Relaxed surfaces of CuFe2O4 (Imma)

Miller indices refer to the conventional cell with roughly a = 5.8 Å, b = 5.8 Å, c = 8.7 Å. A slab's termination, or an adsorbate's site, needn't be the most stable one. Unless it was free, the lattice is the bulk crystal's, which may come from another functional.

A (013) slab with OH added as an adsorbate (Cu12Fe24HO49, net moment 13 μB), relaxed in r2SCAN with the first 27 atoms held:
86
Lattice="10.1044 0 0 -3.2955 11.0606 0 0 0 22.0044" pbc="T T F"
O 6.711 2.907 6.388
O 4.474 8.622 6.355
O 4.926 5.627 6.513
O 3.207 11.057 6.482
O -1.076 8.731 6.642
Cu 2.762 9.224 6.632
O 0.402 3.161 6.697
O 1.37 0.429 6.836
O -0.296 5.918 6.83
Fe 8.66 2.746 6.936
Cu 4.921 10.434 7.027
Cu 6.487 4.817 7.054
Fe 7.305 8.246 7.055
Fe 5.764 1.529 7.217
O 3.886 1.16 7.26
Fe 2.017 2.155 7.286
Fe 1.224 4.843 7.321
O 2.189 6.72 7.288
Fe 4.128 6.991 7.284
Fe 0.398 7.589 7.266
Fe -0.376 10.491 7.288
O 2.848 3.844 7.7
O 1.256 9.398 7.701
O 8.654 1.102 7.802
O 7.03 6.636 7.82
O 6.393 9.594 7.933
O 8.046 4.129 8.043
Cu 0.434 0.192 8.561
Cu -1.209 5.72 8.616
O 1.375 1.828 9.148
O 6.318 1.849 9.089
O -0.266 7.346 9.127
O -0.969 10.211 9.127
O 0.644 4.687 9.179
O 4.714 7.405 9.169
Fe 3.813 4.133 9.261
O 5.576 4.669 9.255
O 3.885 10.163 9.312
Fe 2.101 9.696 9.406
Fe 8.003 0.902 9.677
Cu 1.344 6.387 9.732
Fe 5.532 9.183 9.75
Cu 2.938 0.85 9.794
Fe 7.196 3.666 9.753
Fe 6.367 6.41 9.778
O 8.8 2.625 10.225
Fe 0.476 3.139 10.214
O 7.178 8.176 10.178
Fe -1.154 8.676 10.159
O 3.759 2.542 10.31
O 2.938 5.442 10.328
O 1.982 8.097 10.338
O 6.34 10.962 10.332
O 8.026 5.425 10.416
O 1.214 10.976 10.434
Cu 5.43 1.568 10.909
Cu 3.872 7.129 10.949
O 6.285 3.19 11.443
O 7.111 0.722 11.545
O 4.762 8.841 11.604
O 5.711 6.224 11.685
O 1.437 3.46 11.76
O -0.297 8.916 11.791
O 2.058 0.718 12.064
Fe 0.207 0.232 12.179
Fe 3.048 2.457 12.167
Fe 2.268 5.159 12.187
O 0.412 6.108 12.248
Fe 1.332 7.893 12.17
Fe -1.457 5.71 12.286
Cu 7.836 2.457 12.433
Cu 6.286 7.968 12.423
Fe 3.726 10.156 12.369
Fe 0.418 10.715 12.509
Fe 5.713 4.582 12.564
O 2.907 6.886 12.616
O 4.549 1.361 12.687
O 3.873 4.146 12.8
O 2.075 9.597 12.813
O 9.274 1.428 12.974
O 7.66 4.335 13.102
O 7.877 7.185 13.082
O 6.92 9.657 13.059
Cu -1.507 8.809 13.544
O -0.369 10.123 14.251
H -0.783 10.791 14.805

A (013) slab with O added as an adsorbate (Cu12Fe24O49, net moment 12 μB), relaxed in r2SCAN with the first 27 atoms held:
85
Lattice="10.1044 0 0 -3.2955 11.0606 0 0 0 22.0044" pbc="T T F"
O 6.711 2.907 6.388
O 4.474 8.622 6.355
O 4.926 5.627 6.513
O 3.207 11.057 6.482
O -1.076 8.731 6.642
Cu 2.762 9.224 6.632
O 0.402 3.161 6.697
O 1.37 0.429 6.836
O -0.296 5.918 6.83
Fe 8.66 2.746 6.936
Cu 4.921 10.434 7.027
Cu 6.487 4.817 7.054
Fe 7.305 8.246 7.055
Fe 5.764 1.529 7.217
O 3.886 1.16 7.26
Fe 2.017 2.155 7.286
Fe 1.224 4.843 7.321
O 2.189 6.72 7.288
Fe 4.128 6.991 7.284
Fe 0.398 7.589 7.266
Fe -0.376 10.491 7.288
O 2.848 3.844 7.7
O 1.256 9.398 7.701
O 8.654 1.102 7.802
O 7.03 6.636 7.82
O 6.393 9.594 7.933
O 8.046 4.129 8.043
Cu 0.435 0.193 8.562
Cu -1.207 5.716 8.615
O 6.32 1.851 9.093
O -0.263 7.338 9.117
O -0.967 10.217 9.119
O 1.38 1.828 9.151
O 0.65 4.681 9.183
O 4.707 7.408 9.171
Fe 3.81 4.133 9.263
O 5.572 4.671 9.259
O 3.873 10.17 9.324
Fe 2.085 9.7 9.417
Fe 8.006 0.907 9.677
Cu 1.347 6.384 9.731
Cu 2.945 0.852 9.799
Fe 7.194 3.669 9.752
Fe 6.36 6.413 9.778
Fe 5.52 9.187 9.753
Fe -1.174 8.667 10.118
O 8.803 2.631 10.22
Fe 0.483 3.134 10.222
O 7.159 8.178 10.177
O 3.771 2.544 10.316
O 2.94 5.444 10.336
O 1.981 8.096 10.335
O 6.342 10.964 10.333
O 8.021 5.431 10.414
O 1.207 10.978 10.472
Cu 5.434 1.571 10.917
Cu 3.869 7.132 10.956
O 6.293 3.195 11.448
O 7.125 0.73 11.555
O 4.739 8.848 11.617
O 5.714 6.238 11.697
O -0.312 8.864 11.726
O 1.462 3.442 11.763
O 2.128 0.682 12.037
Fe 0.22 0.238 12.181
Fe 3.08 2.463 12.184
Fe 2.27 5.157 12.194
O 0.408 6.09 12.236
Fe 1.303 7.879 12.157
Fe -1.465 5.729 12.284
Fe 3.669 10.157 12.341
Cu 7.859 2.478 12.425
Cu 6.283 7.985 12.433
Fe 5.722 4.592 12.569
O 2.89 6.894 12.618
Fe 0.383 10.715 12.572
O 4.575 1.367 12.689
O 3.883 4.152 12.801
O 1.992 9.62 12.797
O 9.336 1.492 12.929
O 7.66 4.354 13.101
O 7.893 7.219 13.077
O 6.91 9.676 13.059
Cu -1.467 8.864 13.46
O -0.337 10.208 14.027

A (013) slab with O2H added as an adsorbate (Cu12Fe24HO50, net moment 13 μB), relaxed in r2SCAN with the first 27 atoms held:
87
Lattice="10.1044 0 0 -3.2955 11.0606 0 0 0 22.0044" pbc="T T F"
O 6.711 2.907 6.388
O 4.474 8.622 6.355
O 4.926 5.627 6.513
O 3.207 11.057 6.482
O -1.076 8.731 6.642
Cu 2.762 9.224 6.632
O 0.402 3.161 6.697
O 1.37 0.429 6.836
O -0.296 5.918 6.83
Fe 8.66 2.746 6.936
Cu 4.921 10.434 7.027
Cu 6.487 4.817 7.054
Fe 7.305 8.246 7.055
Fe 5.764 1.529 7.217
O 3.886 1.16 7.26
Fe 2.017 2.155 7.286
Fe 1.224 4.843 7.321
O 2.189 6.72 7.288
Fe 4.128 6.991 7.284
Fe 0.398 7.589 7.266
Fe -0.376 10.491 7.288
O 2.848 3.844 7.7
O 1.256 9.398 7.701
O 8.654 1.102 7.802
O 7.03 6.636 7.82
O 6.393 9.594 7.933
O 8.046 4.129 8.043
Cu 0.434 0.192 8.563
Cu -1.207 5.72 8.616
O 6.322 1.854 9.087
O -0.263 7.346 9.126
O -0.968 10.215 9.126
O 1.376 1.83 9.15
O 0.649 4.686 9.181
O 4.713 7.407 9.174
Fe 3.81 4.135 9.263
O 5.573 4.671 9.258
O 3.89 10.164 9.307
Fe 2.11 9.69 9.4
Fe 8.007 0.902 9.677
Cu 1.346 6.389 9.735
Cu 2.942 0.858 9.788
Fe 7.197 3.669 9.752
Fe 6.365 6.411 9.782
Fe 5.532 9.185 9.752
O 8.801 2.626 10.226
Fe 0.476 3.139 10.218
O 7.176 8.178 10.174
Fe -1.158 8.675 10.152
O 3.758 2.544 10.316
O 2.941 5.448 10.334
O 1.982 8.104 10.346
O 6.34 10.964 10.335
O 8.027 5.426 10.415
O 1.223 10.975 10.429
Cu 5.433 1.579 10.901
Cu 3.875 7.132 10.956
O 6.286 3.197 11.443
O 7.101 0.714 11.541
O 4.757 8.843 11.613
O 5.718 6.228 11.692
O 1.442 3.457 11.763
O -0.292 8.923 11.776
O 2.06 0.706 12.083
Fe 0.204 0.23 12.191
Fe 3.05 2.463 12.187
Fe 2.272 5.158 12.193
O 0.412 6.102 12.236
Fe 1.315 7.875 12.167
Fe -1.46 5.712 12.289
Cu 7.83 2.458 12.438
Cu 6.299 7.972 12.429
Fe 3.727 10.157 12.38
Fe 0.412 10.737 12.426
Fe 5.717 4.586 12.573
O 2.9 6.892 12.622
O 4.559 1.371 12.669
O 3.875 4.152 12.802
O 2.059 9.605 12.887
O 9.253 1.417 12.973
O 7.656 4.336 13.106
O 7.892 7.19 13.082
O 6.933 9.655 13.05
Cu -1.479 8.825 13.546
O -0.376 10.201 14.249
H 1.293 9.315 14.484
O 0.435 9.228 14.964

A (013) slab with O2H added as an adsorbate (Cu12Fe24HO50, net moment 9.1 μB), relaxed in r2SCAN with the first 27 atoms held:
87
Lattice="10.1044 0 0 -3.2955 11.0606 0 0 0 22.0044" pbc="T T F"
O 6.711 2.907 6.388
O 4.474 8.622 6.355
O 4.926 5.627 6.513
O 3.207 11.057 6.482
O -1.076 8.731 6.642
Cu 2.762 9.224 6.632
O 0.402 3.161 6.697
O 1.37 0.429 6.836
O -0.296 5.918 6.83
Fe 8.66 2.746 6.936
Cu 4.921 10.434 7.027
Cu 6.487 4.817 7.054
Fe 7.305 8.246 7.055
Fe 5.764 1.529 7.217
O 3.886 1.16 7.26
Fe 2.017 2.155 7.286
Fe 1.224 4.843 7.321
O 2.189 6.72 7.288
Fe 4.128 6.991 7.284
Fe 0.398 7.589 7.266
Fe -0.376 10.491 7.288
O 2.848 3.844 7.7
O 1.256 9.398 7.701
O 8.654 1.102 7.802
O 7.03 6.636 7.82
O 6.393 9.594 7.933
O 8.046 4.129 8.043
Cu 0.43 0.188 8.562
Cu -1.209 5.726 8.617
O 1.37 1.823 9.148
O 6.359 1.858 9.094
O -0.276 7.358 9.137
O -0.971 10.207 9.135
O 0.654 4.692 9.18
O 4.712 7.404 9.166
Fe 3.812 4.149 9.26
O 5.58 4.663 9.259
O 3.888 10.165 9.312
Fe 2.111 9.7 9.402
Fe 8.008 0.907 9.689
Cu 1.333 6.399 9.74
Fe 5.534 9.184 9.749
Cu 2.929 0.857 9.772
Fe 7.21 3.668 9.759
Fe 6.366 6.408 9.769
O 8.821 2.63 10.226
Fe 0.489 3.144 10.212
O 7.181 8.175 10.173
Fe -1.152 8.687 10.202
O 3.704 2.555 10.303
O 2.935 5.461 10.339
O 6.348 10.959 10.337
O 8.031 5.426 10.41
O 1.947 8.113 10.353
O 1.193 10.996 10.42
Cu 5.424 1.579 10.894
Cu 3.86 7.135 10.951
O 6.327 3.173 11.431
O 7.158 0.72 11.557
O 4.751 8.82 11.589
O 5.706 6.198 11.672
O 1.434 3.459 11.778
O -0.317 8.994 11.858
O 2.072 0.694 12.144
Fe 0.204 0.214 12.202
Fe 3.041 2.461 12.162
Fe 2.262 5.17 12.191
O 0.412 6.12 12.227
Fe 1.313 7.904 12.181
Fe -1.457 5.693 12.279
Cu 7.845 2.434 12.437
Cu 6.283 7.938 12.389
Fe 3.748 10.15 12.382
Fe 0.42 10.714 12.436
O 4.53 1.343 12.64
Fe 5.716 4.569 12.568
O 2.889 6.897 12.631
O 3.873 4.127 12.797
O 2.062 9.631 12.78
O 9.287 1.422 13.005
O 7.87 7.162 13.049
O 6.911 9.62 13.03
O 7.669 4.312 13.113
Cu -1.682 8.747 13.827
O 0.189 10.581 14.573
H 3.321 0.349 15.045
O -0.875 9.738 15.093

A (013) slab with O2H added as an adsorbate (Cu12Fe24HO50, net moment 13 μB), relaxed in r2SCAN with the first 27 atoms held:
87
Lattice="10.1044 0 0 -3.2955 11.0606 0 0 0 22.0044" pbc="T T F"
O 6.711 2.907 6.388
O 4.474 8.622 6.355
O 4.926 5.627 6.513
O 3.207 11.057 6.482
O -1.076 8.731 6.642
Cu 2.762 9.224 6.632
O 0.402 3.161 6.697
O 1.37 0.429 6.836
O -0.296 5.918 6.83
Fe 8.66 2.746 6.936
Cu 4.921 10.434 7.027
Cu 6.487 4.817 7.054
Fe 7.305 8.246 7.055
Fe 5.764 1.529 7.217
O 3.886 1.16 7.26
Fe 2.017 2.155 7.286
Fe 1.224 4.843 7.321
O 2.189 6.72 7.288
Fe 4.128 6.991 7.284
Fe 0.398 7.589 7.266
Fe -0.376 10.491 7.288
O 2.848 3.844 7.7
O 1.256 9.398 7.701
O 8.654 1.102 7.802
O 7.03 6.636 7.82
O 6.393 9.594 7.933
O 8.046 4.129 8.043
Cu 0.436 0.189 8.563
Cu -1.211 5.726 8.617
O 1.376 1.827 9.15
O 6.324 1.851 9.084
O -0.273 7.356 9.135
O -0.965 10.209 9.136
O 0.639 4.687 9.177
O 5.576 4.666 9.249
O 4.711 7.403 9.167
Fe 3.812 4.138 9.259
O 3.891 10.16 9.298
Fe 2.112 9.685 9.399
Fe 8.009 0.899 9.679
Fe 7.201 3.666 9.749
Cu 1.331 6.389 9.736
Fe 5.536 9.182 9.748
Cu 2.948 0.857 9.774
Fe 6.364 6.407 9.772
O 8.804 2.624 10.225
Fe 0.478 3.139 10.214
O 7.182 8.175 10.17
Fe -1.152 8.684 10.198
O 3.759 2.544 10.304
O 2.93 5.442 10.328
O 1.963 8.099 10.345
O 6.348 10.961 10.333
O 8.024 5.423 10.411
O 1.224 10.98 10.42
Cu 5.443 1.578 10.896
Cu 3.861 7.132 10.947
O 6.294 3.191 11.439
O 7.116 0.713 11.531
O 4.757 8.837 11.591
O 5.702 6.212 11.671
O 1.439 3.45 11.762
O -0.311 8.968 11.844
O 2.079 0.696 12.12
Fe 0.221 0.223 12.19
Fe 3.057 2.459 12.163
Fe 2.265 5.159 12.185
O 0.412 6.108 12.232
Fe 1.319 7.893 12.178
Fe -1.454 5.705 12.279
Cu 7.845 2.458 12.434
Cu 6.287 7.951 12.392
Fe 3.755 10.159 12.382
Fe 0.459 10.712 12.396
Fe 5.717 4.58 12.564
O 2.899 6.886 12.617
O 4.568 1.374 12.666
O 3.875 4.144 12.8
O 2.093 9.598 12.784
O 9.266 1.405 12.973
O 7.877 7.176 13.044
O 6.91 9.634 13.024
O 7.66 4.329 13.102
Cu -1.651 8.777 13.783
O 0.209 10.642 14.524
H 3.28 0.445 14.9
O -0.863 9.807 15.038

A (013) slab with OH added as an adsorbate (Cu12Fe24HO49, net moment 13 μB), relaxed in r2SCAN with the first 27 atoms held:
86
Lattice="10.1044 0 0 -3.2955 11.0606 0 0 0 22.0044" pbc="T T F"
O 6.711 2.907 6.388
O 4.474 8.622 6.355
O 4.926 5.627 6.513
O 3.207 11.057 6.482
O -1.076 8.731 6.642
Cu 2.762 9.224 6.632
O 0.402 3.161 6.697
O 1.37 0.429 6.836
O -0.296 5.918 6.83
Fe 8.66 2.746 6.936
Cu 4.921 10.434 7.027
Cu 6.487 4.817 7.054
Fe 7.305 8.246 7.055
Fe 5.764 1.529 7.217
O 3.886 1.16 7.26
Fe 2.017 2.155 7.286
Fe 1.224 4.843 7.321
O 2.189 6.72 7.288
Fe 4.128 6.991 7.284
Fe 0.398 7.589 7.266
Fe -0.376 10.491 7.288
O 2.848 3.844 7.7
O 1.256 9.398 7.701
O 8.654 1.102 7.802
O 7.03 6.636 7.82
O 6.393 9.594 7.933
O 8.046 4.129 8.043
Cu 0.42 0.191 8.561
Cu -1.212 5.717 8.612
O 6.332 1.86 9.088
O -0.266 7.337 9.115
O -0.964 10.235 9.121
O 1.373 1.825 9.155
O 0.648 4.682 9.185
O 4.703 7.41 9.169
Fe 3.808 4.135 9.268
O 5.57 4.673 9.264
O 3.903 10.17 9.278
Fe 2.148 9.653 9.382
Cu 2.966 0.884 9.74
Fe 8.003 0.892 9.723
Cu 1.337 6.38 9.745
Fe 7.206 3.677 9.754
Fe 6.348 6.415 9.781
Fe 5.504 9.186 9.806
Fe -1.178 8.668 10.084
O 8.802 2.636 10.208
Fe 0.475 3.134 10.227
O 7.162 8.184 10.171
O 3.762 2.542 10.323
O 2.941 5.448 10.345
O 8.017 5.441 10.412
O 1.955 8.094 10.354
O 1.254 10.987 10.362
O 6.352 10.965 10.352
Cu 5.487 1.589 10.889
Cu 3.856 7.134 10.958
O 6.3 3.204 11.454
O 7.139 0.703 11.575
O 4.671 8.843 11.614
O 5.699 6.219 11.704
O -0.278 8.925 11.727
O 1.471 3.425 11.758
Fe 0.194 0.282 12.202
O 2.118 0.594 12.206
Fe 3.07 2.443 12.205
Fe 2.266 5.134 12.2
O 0.387 6.105 12.236
Fe 1.348 7.851 12.202
Fe 0.576 10.738 12.215
Fe -1.49 5.76 12.29
Cu 7.855 2.467 12.441
Cu 6.147 7.966 12.501
Fe 5.712 4.581 12.581
O 2.902 6.853 12.648
Fe 3.727 10.171 12.65
O 4.594 1.367 12.652
O 3.876 4.128 12.816
O 1.961 9.586 12.831
O 9.44 1.638 12.887
Cu -1.718 9.086 12.87
O 7.864 7.279 13.013
O 7.642 4.389 13.106
O 6.728 9.741 13.174
O 4.265 10.452 14.34
H 5.225 10.483 14.442

A (013) slab with O added as an adsorbate (Cu12Fe24O49, net moment 14 μB), relaxed in r2SCAN with the first 27 atoms held:
85
Lattice="10.1044 0 0 -3.2955 11.0606 0 0 0 22.0044" pbc="T T F"
O 6.711 2.907 6.388
O 4.474 8.622 6.355
O 4.926 5.627 6.513
O 3.207 11.057 6.482
O -1.076 8.731 6.642
Cu 2.762 9.224 6.632
O 0.402 3.161 6.697
O 1.37 0.429 6.836
O -0.296 5.918 6.83
Fe 8.66 2.746 6.936
Cu 4.921 10.434 7.027
Cu 6.487 4.817 7.054
Fe 7.305 8.246 7.055
Fe 5.764 1.529 7.217
O 3.886 1.16 7.26
Fe 2.017 2.155 7.286
Fe 1.224 4.843 7.321
O 2.189 6.72 7.288
Fe 4.128 6.991 7.284
Fe 0.398 7.589 7.266
Fe -0.376 10.491 7.288
O 2.848 3.844 7.7
O 1.256 9.398 7.701
O 8.654 1.102 7.802
O 7.03 6.636 7.82
O 6.393 9.594 7.933
O 8.046 4.129 8.043
Cu 0.423 0.188 8.566
Cu -1.206 5.714 8.617
O 6.331 1.863 9.087
O -0.254 7.336 9.119
O -0.962 10.231 9.12
O 1.374 1.823 9.155
O 0.644 4.675 9.186
O 4.704 7.413 9.178
Fe 3.808 4.129 9.266
O 5.568 4.674 9.261
O 3.904 10.172 9.288
Fe 2.151 9.645 9.381
Cu 2.966 0.878 9.741
Fe 8.015 0.9 9.709
Cu 1.346 6.371 9.743
Fe 7.199 3.677 9.752
Fe 6.352 6.419 9.773
Fe 5.516 9.199 9.815
Fe -1.175 8.665 10.083
O 8.8 2.641 10.192
Fe 0.475 3.126 10.233
O 7.165 8.184 10.167
O 3.751 2.539 10.321
O 2.937 5.43 10.342
O 8.013 5.444 10.415
O 2.007 8.073 10.357
O 1.26 10.979 10.363
O 6.355 10.966 10.361
Cu 5.483 1.597 10.884
Cu 3.869 7.136 10.965
O 6.3 3.212 11.452
O 7.156 0.721 11.572
O 4.678 8.873 11.637
O 5.666 6.237 11.694
O -0.245 8.919 11.709
O 1.477 3.426 11.758
Fe 0.179 0.267 12.248
O 2.117 0.587 12.215
Fe 3.067 2.434 12.206
Fe 2.276 5.125 12.195
O 0.4 6.102 12.241
Fe 1.358 7.838 12.206
Fe 0.569 10.739 12.217
Fe -1.479 5.753 12.288
Cu 7.866 2.48 12.438
Cu 6.153 7.975 12.512
O 4.598 1.365 12.644
Fe 5.711 4.59 12.575
O 2.919 6.85 12.644
Fe 3.68 10.205 12.56
O 9.487 1.701 12.832
O 3.881 4.124 12.816
O 1.969 9.581 12.841
Cu -1.682 9.067 12.861
O 7.874 7.268 13.001
O 7.635 4.398 13.107
O 6.773 9.713 13.171
O 4.223 10.598 14.007

A (013) slab with O2H added as an adsorbate (Cu12Fe24HO50, net moment 13 μB), relaxed in r2SCAN with the first 27 atoms held:
87
Lattice="10.1044 0 0 -3.2955 11.0606 0 0 0 22.0044" pbc="T T F"
O 6.711 2.907 6.388
O 4.474 8.622 6.355
O 4.926 5.627 6.513
O 3.207 11.057 6.482
O -1.076 8.731 6.642
Cu 2.762 9.224 6.632
O 0.402 3.161 6.697
O 1.37 0.429 6.836
O -0.296 5.918 6.83
Fe 8.66 2.746 6.936
Cu 4.921 10.434 7.027
Cu 6.487 4.817 7.054
Fe 7.305 8.246 7.055
Fe 5.764 1.529 7.217
O 3.886 1.16 7.26
Fe 2.017 2.155 7.286
Fe 1.224 4.843 7.321
O 2.189 6.72 7.288
Fe 4.128 6.991 7.284
Fe 0.398 7.589 7.266
Fe -0.376 10.491 7.288
O 2.848 3.844 7.7
O 1.256 9.398 7.701
O 8.654 1.102 7.802
O 7.03 6.636 7.82
O 6.393 9.594 7.933
O 8.046 4.129 8.043
Cu 0.417 0.195 8.55
Cu -1.207 5.713 8.616
O 1.35 1.823 9.144
O 6.35 1.859 9.087
O -0.271 7.344 9.118
O -0.955 10.232 9.126
O 0.66 4.692 9.185
O 4.714 7.41 9.174
Fe 3.792 4.156 9.266
O 5.568 4.668 9.273
O 3.908 10.169 9.318
Fe 2.141 9.67 9.382
Cu 2.956 0.9 9.732
Cu 1.336 6.395 9.742
Fe 7.992 0.889 9.757
Fe 7.192 3.644 9.75
Fe 6.366 6.396 9.761
Fe 5.521 9.179 9.787
Fe -1.169 8.675 10.1
O 8.814 2.628 10.226
Fe 0.485 3.15 10.219
O 7.167 8.186 10.205
O 3.639 2.603 10.301
O 6.375 10.962 10.341
O 8.027 5.436 10.412
O 2.933 5.474 10.352
O 1.952 8.108 10.356
O 1.25 11.006 10.361
Cu 5.487 1.57 10.883
Cu 3.86 7.13 10.965
O 6.321 3.171 11.45
O 4.715 8.807 11.638
O 7.312 0.647 11.669
O 5.707 6.189 11.694
O 1.434 3.441 11.786
O -0.285 8.932 11.764
Fe 0.199 0.403 12.128
O 2.103 0.597 12.17
Fe 3.072 2.457 12.169
Fe 2.253 5.139 12.206
O 0.393 6.116 12.236
Fe 1.361 7.863 12.195
Fe 0.58 10.754 12.215
Fe -1.476 5.729 12.277
Cu 7.874 2.46 12.455
Cu 6.187 7.9 12.471
Fe 5.715 4.545 12.566
Fe 3.776 10.141 12.622
O 4.578 1.366 12.657
O 2.903 6.861 12.663
O 3.873 4.132 12.801
O 2.003 9.603 12.805
O 9.453 1.661 12.992
O 7.873 7.249 13.024
Cu -1.677 9.052 12.954
O 7.668 4.369 13.109
O 6.727 9.782 13.215
H 6.236 9.999 14.109
O 4.12 10.258 14.507
O 5.26 10.328 15.129

A (013) slab with O2H added as an adsorbate (Cu12Fe24HO50, net moment 13 μB), relaxed in r2SCAN with the first 27 atoms held:
87
Lattice="10.1044 0 0 -3.2955 11.0606 0 0 0 22.0044" pbc="T T F"
O 6.711 2.907 6.388
O 4.474 8.622 6.355
O 4.926 5.627 6.513
O 3.207 11.057 6.482
O -1.076 8.731 6.642
Cu 2.762 9.224 6.632
O 0.402 3.161 6.697
O 1.37 0.429 6.836
O -0.296 5.918 6.83
Fe 8.66 2.746 6.936
Cu 4.921 10.434 7.027
Cu 6.487 4.817 7.054
Fe 7.305 8.246 7.055
Fe 5.764 1.529 7.217
O 3.886 1.16 7.26
Fe 2.017 2.155 7.286
Fe 1.224 4.843 7.321
O 2.189 6.72 7.288
Fe 4.128 6.991 7.284
Fe 0.398 7.589 7.266
Fe -0.376 10.491 7.288
O 2.848 3.844 7.7
O 1.256 9.398 7.701
O 8.654 1.102 7.802
O 7.03 6.636 7.82
O 6.393 9.594 7.933
O 8.046 4.129 8.043
Cu 0.42 0.189 8.563
Cu -1.21 5.714 8.613
O 6.327 1.86 9.084
O -0.264 7.337 9.116
O -0.962 10.232 9.123
O 1.371 1.824 9.155
O 0.648 4.682 9.187
O 4.703 7.409 9.171
Fe 3.806 4.136 9.269
O 5.568 4.671 9.263
O 3.905 10.167 9.275
Fe 2.149 9.654 9.381
Cu 2.964 0.884 9.739
Fe 8.007 0.896 9.719
Cu 1.337 6.381 9.748
Fe 7.204 3.676 9.757
Fe 6.348 6.415 9.775
Fe 5.508 9.191 9.809
Fe -1.175 8.667 10.088
O 8.801 2.638 10.193
Fe 0.472 3.131 10.231
O 7.164 8.181 10.168
O 3.757 2.543 10.326
O 2.939 5.448 10.349
O 8.017 5.44 10.414
O 1.96 8.096 10.359
O 1.257 10.99 10.362
O 6.353 10.962 10.354
Cu 5.482 1.591 10.888
Cu 3.854 7.136 10.959
O 6.294 3.203 11.455
O 7.152 0.706 11.553
O 4.667 8.848 11.621
O 5.692 6.216 11.697
O -0.264 8.928 11.729
O 1.468 3.433 11.761
Fe 0.183 0.27 12.227
O 2.111 0.59 12.214
Fe 3.057 2.443 12.205
Fe 2.263 5.14 12.202
O 0.395 6.111 12.242
Fe 1.361 7.863 12.208
Fe 0.572 10.739 12.209
Fe -1.485 5.753 12.29
Cu 7.837 2.464 12.468
Cu 6.148 7.954 12.491
Fe 5.708 4.582 12.58
Fe 3.752 10.2 12.625
O 4.581 1.368 12.658
O 2.909 6.859 12.657
O 9.461 1.67 12.845
O 3.873 4.127 12.822
Cu -1.719 9.08 12.857
O 1.98 9.606 12.854
O 7.868 7.272 13.006
O 7.634 4.394 13.113
O 6.72 9.713 13.146
O 4.321 10.6 14.344
O 6.916 0.791 14.504
H 6.083 0.514 14.915

A (013) slab with O2H added as an adsorbate (Cu12Fe24HO50, net moment 13 μB), relaxed in r2SCAN with the first 27 atoms held:
87
Lattice="10.1044 0 0 -3.2955 11.0606 0 0 0 22.0044" pbc="T T F"
O 6.711 2.907 6.388
O 4.474 8.622 6.355
O 4.926 5.627 6.513
O 3.207 11.057 6.482
O -1.076 8.731 6.642
Cu 2.762 9.224 6.632
O 0.402 3.161 6.697
O 1.37 0.429 6.836
O -0.296 5.918 6.83
Fe 8.66 2.746 6.936
Cu 4.921 10.434 7.027
Cu 6.487 4.817 7.054
Fe 7.305 8.246 7.055
Fe 5.764 1.529 7.217
O 3.886 1.16 7.26
Fe 2.017 2.155 7.286
Fe 1.224 4.843 7.321
O 2.189 6.72 7.288
Fe 4.128 6.991 7.284
Fe 0.398 7.589 7.266
Fe -0.376 10.491 7.288
O 2.848 3.844 7.7
O 1.256 9.398 7.701
O 8.654 1.102 7.802
O 7.03 6.636 7.82
O 6.393 9.594 7.933
O 8.046 4.129 8.043
Cu 0.423 0.191 8.562
Cu -1.208 5.714 8.613
O 6.33 1.867 9.078
O -0.265 7.337 9.117
O -0.963 10.235 9.123
O 1.368 1.83 9.159
O 0.649 4.672 9.192
O 4.704 7.404 9.168
O 3.911 10.142 9.225
Fe 3.807 4.134 9.271
O 5.571 4.666 9.279
Fe 2.151 9.656 9.379
Cu 2.96 0.889 9.743
Fe 8.002 0.884 9.701
Cu 1.335 6.376 9.747
Fe 7.21 3.679 9.769
Fe 6.353 6.416 9.772
Fe 5.507 9.185 9.79
Fe -1.173 8.671 10.09
O 8.79 2.638 10.236
Fe 0.471 3.129 10.248
O 7.167 8.186 10.161
O 3.757 2.546 10.337
O 2.942 5.45 10.345
O 6.351 10.962 10.344
O 8.022 5.447 10.414
O 1.959 8.094 10.352
O 1.253 10.996 10.355
Cu 5.496 1.599 10.879
Cu 3.856 7.137 10.956
O 7.111 0.608 11.46
O 6.336 3.189 11.487
O 4.673 8.846 11.616
O 5.694 6.236 11.686
O -0.272 8.938 11.737
O 1.496 3.436 11.761
Fe 0.204 0.286 12.199
O 2.136 0.592 12.197
Fe 3.083 2.447 12.214
Fe 2.283 5.139 12.202
O 0.398 6.118 12.235
Fe 1.36 7.855 12.199
Fe 0.588 10.725 12.2
Fe -1.484 5.804 12.284
Cu 7.92 2.508 12.499
Cu 6.157 7.976 12.483
Fe 5.73 4.604 12.574
Fe 3.758 10.207 12.582
O 4.615 1.351 12.701
O 2.917 6.859 12.653
O 9.546 1.729 12.793
O 3.898 4.128 12.82
O 1.996 9.587 12.823
Cu -1.732 9.138 12.863
O 7.881 7.324 12.998
O 7.614 4.496 13.132
O 6.687 9.756 13.146
H 5.964 1.355 13.779
O 6.898 1.418 14.123
O 7.34 0.063 14.169
